Relaxed point defects in TiWRe2 (Fm-3m)

Each is one defect in a periodic cell, named by the atoms that it adds and removes. Nearby atoms may have rearranged, and its site needn't be the most stable one. Unless it was free, the lattice is the bulk crystal's, which may come from another functional.

One Ti vacancy (Re32Ti15W16), relaxed in LDA:
63
Lattice="-6.1605 6.1605 -6.1605 6.1605 6.1605 -6.1605 6.1605 -6.1605 -6.1605" pbc="T T T"
Re 4.62 4.62 -13.859
Ti 3.074 3.074 -12.321
W 6.16 3.08 -12.321
W 3.08 6.16 -12.321
Re 1.53 1.53 -10.791
Re 4.622 1.54 -10.781
Re 7.699 1.54 -10.781
Re 1.54 4.622 -10.781
Re 4.62 4.62 -10.783
Re 1.54 7.699 -10.781
W 0 0 -9.286
Ti 3.074 0 -9.247
W 6.16 0 -9.241
Ti 9.247 0 -9.247
Ti 0 3.074 -9.247
W 3.08 3.08 -9.241
Ti 6.16 3.087 -9.234
W 0 6.16 -9.241
Ti 3.087 6.16 -9.234
Ti 0 9.247 -9.247
Re 1.54 -1.54 -7.699
Re 4.62 -1.538 -7.701
Re 7.701 -1.538 -7.701
Re -1.54 1.54 -7.699
Re 1.54 1.54 -7.699
Re 4.62 1.538 -7.701
Re 7.701 1.538 -7.701
Re -1.538 4.62 -7.701
Re 1.538 4.62 -7.701
Re 4.631 4.631 -7.69
Re -1.538 7.701 -7.701
Re 1.538 7.701 -7.701
Ti 3.087 -3.087 -6.16
W 6.16 -3.125 -6.16
Ti 0 0 -6.16
W 3.08 0 -6.16
Ti 6.16 0 -6.16
Ti -3.087 3.087 -6.16
W 0 3.08 -6.16
Ti 3.087 3.087 -6.16
W 6.16 3.125 -6.16
W -3.125 6.16 -6.16
Ti 0 6.16 -6.16
W 3.125 6.16 -6.16
Re 4.631 -4.631 -4.631
Re 1.54 -1.54 -4.622
Re 4.62 -1.538 -4.62
Re -1.54 1.54 -4.622
Re 1.54 1.54 -4.622
Re 4.62 1.538 -4.62
Re -4.631 4.631 -4.631
Re -1.538 4.62 -4.62
Re 1.538 4.62 -4.62
Re 4.631 4.631 -4.631
W 3.08 -3.08 -3.08
Ti 3.074 0 -3.074
W -3.08 3.08 -3.08
Ti 0 3.074 -3.074
W 3.08 3.08 -3.08
W 0 0 -3.035
Re 1.53 -1.53 -1.53
Re -1.53 1.53 -1.53
Re 1.53 1.53 -1.53
